Relaxed crystal structures

HgCd4Se5 (R3m), relaxed in r2SCAN+rVV10:
{"group": "R3m", "cell": {"a": 4.322, "c": 52.874}, "sites": [["Hg", "3a", 0, 0, 0], ["Cd", "3a", 0, 0, 0.1997], ["Cd", "3a", 0, 0, 0.4], ["Cd", "3a", 0, 0, 0.5995], ["Cd", "3a", 0, 0, 0.7999], ["Se", "3a", 0, 0, 0.0503], ["Se", "3a", 0, 0, 0.2497], ["Se", "3a", 0, 0, 0.45], ["Se", "3a", 0, 0, 0.6495], ["Se", "3a", 0, 0, 0.8499]]}

HgZn4S5 (R3m), relaxed in r2SCAN+rVV10:
{"group": "R3m", "cell": {"a": 3.85, "c": 47.822}, "sites": [["Hg", "3a", 0, 0, 0], ["Zn", "3a", 0, 0, 0.1965], ["Zn", "3a", 0, 0, 0.4012], ["Zn", "3a", 0, 0, 0.594], ["Zn", "3a", 0, 0, 0.7989], ["S", "3a", 0, 0, 0.0523], ["S", "3a", 0, 0, 0.245], ["S", "3a", 0, 0, 0.4498], ["S", "3a", 0, 0, 0.6422], ["S", "3a", 0, 0, 0.8474]]}

HgZn4S5 (I-4), relaxed in r2SCAN+rVV10:
{"group": "I-4", "cell": {"a": 8.633, "c": 5.478}, "sites": [["Hg", "2a", 0, 0, 0], ["Zn", "8g", 0.1954, 0.4009, 0.0001], ["S", "2d", 0, 0.5, 0.75], ["S", "8g", 0.1082, 0.2125, 0.2713]]}

HgZn4Se5 (R3m), relaxed in r2SCAN+rVV10:
{"group": "R3m", "cell": {"a": 4.043, "c": 50.054}, "sites": [["Hg", "3a", 0, 0, 0], ["Zn", "3a", 0, 0, 0.1969], ["Zn", "3a", 0, 0, 0.4011], ["Zn", "3a", 0, 0, 0.5946], ["Zn", "3a", 0, 0, 0.7991], ["Se", "3a", 0, 0, 0.0523], ["Se", "3a", 0, 0, 0.2456], ["Se", "3a", 0, 0, 0.4499], ["Se", "3a", 0, 0, 0.6431], ["Se", "3a", 0, 0, 0.8478]]}
